Relaxed point defects in Zr18N12Al7 (Pmma)

Each is one defect in a periodic cell, named by the atoms that it adds and removes. Nearby atoms may have rearranged, and its site needn't be the most stable one. Unless it was free, the lattice is the bulk crystal's, which may come from another functional.

One Al vacancy (Al41N72Zr108), relaxed in PBEsol:
221
Lattice="0 9.6026 0 0 9.6026 16.6445 19.8951 19.2051 0" pbc="T T T"
N 1.313 4.801 0.908
N 1.308 8.006 0.9
Al 4.974 8.205 0.872
Al 4.974 11 0.872
N 1.308 11.2 0.9
N 8.64 11.2 0.9
N 8.635 14.404 0.908
Zr 12.567 14.404 0.94
N 8.64 17.608 0.9
Zr 12.567 17.605 0.94
Zr 17.275 17.605 0.94
Zr 12.567 20.806 0.94
Zr 17.275 20.806 0.94
Zr 17.276 24.006 0.94
Al 4.974 14.404 1.234
Al 14.921 16.003 1.271
Al 14.921 19.205 1.268
Al 14.921 22.407 1.271
Zr 2.626 6.419 1.781
Zr 2.59 9.603 1.811
Zr 7.358 9.603 1.811
Zr 2.626 12.786 1.781
Zr 7.322 12.786 1.781
Zr 7.322 16.021 1.781
N 11.217 12.805 1.853
N 11.217 16.003 1.853
N 11.221 19.205 1.851
N 18.622 19.205 1.851
N 18.625 22.407 1.853
N 18.625 25.606 1.853
Zr 0.045 4.801 2.773
Zr 0.033 8.001 2.775
Zr 0.033 11.204 2.775
Zr 9.914 11.204 2.775
Zr 9.902 14.404 2.773
Zr 9.914 17.604 2.775
Al 4.974 12.586 3.326
Al 4.974 16.222 3.326
Al 4.974 9.603 3.352
Al 14.921 17.604 3.479
Al 14.921 20.806 3.479
Al 14.921 24.006 3.48
N 1.358 6.403 3.682
N 1.339 9.603 3.7
N 1.358 12.803 3.682
N 8.59 12.803 3.682
N 8.59 16.005 3.682
Zr 12.556 16.003 3.68
N 8.609 19.205 3.7
Zr 12.558 19.205 3.681
Zr 17.284 19.205 3.681
Zr 12.556 22.407 3.68
Zr 17.287 22.407 3.68
Zr 17.287 25.606 3.68
Zr 2.716 8.007 4.614
Zr 2.716 11.198 4.614
Zr 7.232 11.198 4.614
Zr 2.74 14.404 4.587
Zr 7.208 14.404 4.587
N 11.212 14.404 4.608
Zr 7.232 17.61 4.614
N 11.218 17.604 4.611
N 11.218 20.806 4.611
N 18.625 20.806 4.611
N 18.63 24.006 4.608
N 18.625 27.207 4.611
Zr 0.051 6.4 5.534
Zr 0.043 9.603 5.539
Zr 0.051 12.806 5.534
Zr 9.896 12.806 5.534
Zr 9.896 16.002 5.534
Zr 9.905 19.205 5.539
Al 14.921 19.205 5.781
Al 14.921 22.407 5.781
Al 14.921 25.606 5.781
Al 4.974 9.603 5.933
Al 4.974 12.862 5.902
Al 4.974 15.946 5.902
Zr 12.56 17.603 6.43
Zr 12.56 20.807 6.43
Zr 17.283 20.807 6.43
Zr 12.558 24.006 6.428
Zr 17.284 24.006 6.428
Zr 17.283 27.206 6.43
N 1.346 7.999 6.465
N 1.346 11.206 6.465
N 1.359 14.404 6.452
N 8.588 14.404 6.452
N 8.601 17.602 6.465
N 8.601 20.808 6.465
Zr 2.607 9.603 7.433
Zr 2.615 12.805 7.431
Zr 7.333 12.805 7.431
Zr 2.615 16.003 7.431
Zr 7.333 16.003 7.431
N 11.234 16.003 7.361
Zr 7.341 19.205 7.433
N 11.239 19.205 7.365
N 11.234 22.407 7.361
N 18.609 22.407 7.361
N 18.609 25.605 7.361
N 18.604 28.808 7.365
Zr 0.004 8 8.315
Zr 0.004 11.205 8.315
Zr 0.011 14.404 8.315
Zr 9.937 14.404 8.315
Zr 9.943 17.602 8.315
Zr 9.943 20.808 8.315
Al 14.921 20.807 8.269
Al 14.921 24.006 8.266
Al 14.921 27.206 8.269
Al 4.974 11.201 8.392
Al 4.974 14.404 8.424
Al 4.974 17.607 8.392
Zr 12.559 19.205 9.189
Zr 12.556 22.407 9.187
Zr 17.286 22.407 9.187
Zr 12.556 25.606 9.187
Zr 17.286 25.606 9.187
Zr 17.283 28.808 9.189
N 1.29 9.603 9.26
N 1.302 12.809 9.264
N 1.302 15.999 9.264
N 8.645 15.999 9.264
N 8.658 19.205 9.26
N 8.645 22.412 9.264
Zr 2.605 11.201 10.178
Zr 2.628 14.404 10.2
Zr 7.32 14.404 10.2
Zr 2.605 17.606 10.178
Zr 7.342 17.606 10.178
N 11.294 17.602 10.166
Zr 7.342 20.804 10.178
N 11.294 20.809 10.166
N 11.289 24.006 10.164
N 18.554 24.006 10.164
N 18.549 27.204 10.166
N 18.549 30.411 10.166
Al 14.921 22.408 10.711
Al 14.921 25.605 10.711
Al 14.921 28.808 10.714
Al 4.974 12.723 11.022
Al 4.974 16.085 11.022
Al 4.974 19.205 11.039
Zr 9.991 19.205 11.09
Zr 9.979 22.408 11.096
Zr 9.979 25.605 11.096
Zr 19.864 25.605 11.096
Zr 19.851 28.808 11.09
Zr 19.864 32.011 11.096
N 1.279 11.215 12.008
N 1.297 14.404 12.023
N 1.279 17.593 12.008
N 8.668 17.593 12.008
N 8.668 20.817 12.008
Zr 12.671 20.808 12.02
N 8.65 24.006 12.023
Zr 12.668 24.006 12.019
Zr 17.174 24.006 12.019
Zr 12.671 27.205 12.02
Zr 17.171 27.205 12.02
Zr 17.171 30.41 12.02
Zr 2.633 12.791 12.949
Zr 2.633 16.016 12.949
Zr 7.314 16.016 12.949
Zr 2.569 19.205 12.907
Zr 7.378 19.205 12.907
N 11.297 19.205 12.94
Zr 7.314 22.394 12.949
N 11.29 22.409 12.942
N 11.29 25.603 12.942
N 18.552 25.603 12.942
N 18.546 28.808 12.94
N 18.552 32.012 12.942
Al 4.974 14.404 13.316
Al 14.921 22.411 13.283
Al 14.921 25.601 13.283
Al 14.921 28.808 13.285
Al 4.974 17.8 13.649
Al 4.974 20.61 13.649
Zr 9.966 20.806 13.852
Zr 9.959 24.006 13.853
Zr 9.966 27.207 13.852
Zr 19.877 27.207 13.852
Zr 19.877 30.409 13.852
Zr 19.884 33.609 13.853
N 1.298 12.793 14.779
N 1.298 16.015 14.779
N 1.3 19.205 14.765
N 8.647 19.205 14.765
N 8.65 22.395 14.779
Zr 12.553 22.407 14.835
N 8.65 25.618 14.779
Zr 12.553 25.606 14.835
Zr 17.29 25.606 14.835
Zr 12.555 28.808 14.837
Zr 17.288 28.808 14.837
Zr 17.29 32.009 14.835
Al 4.974 15.965 15.58
Al 4.974 22.446 15.58
Al 14.921 24.006 15.617
Al 14.921 27.204 15.614
Al 14.921 30.411 15.614
Zr 2.617 14.404 15.695
Zr 2.643 17.615 15.674
Zr 7.305 17.615 15.674
Zr 2.643 20.795 15.674
Zr 7.305 20.795 15.674
N 11.24 20.806 15.723
Zr 7.331 24.006 15.695
N 11.237 24.006 15.723
N 11.24 27.207 15.723
N 18.602 27.207 15.723
N 18.602 30.409 15.723
N 18.605 33.609 15.723
Zr 0.009 12.8 16.636
Zr 0.009 16.007 16.636
Zr 0.014 19.205 16.629
Zr 9.934 19.205 16.629
Zr 9.938 22.403 16.636
Zr 9.938 25.61 16.636
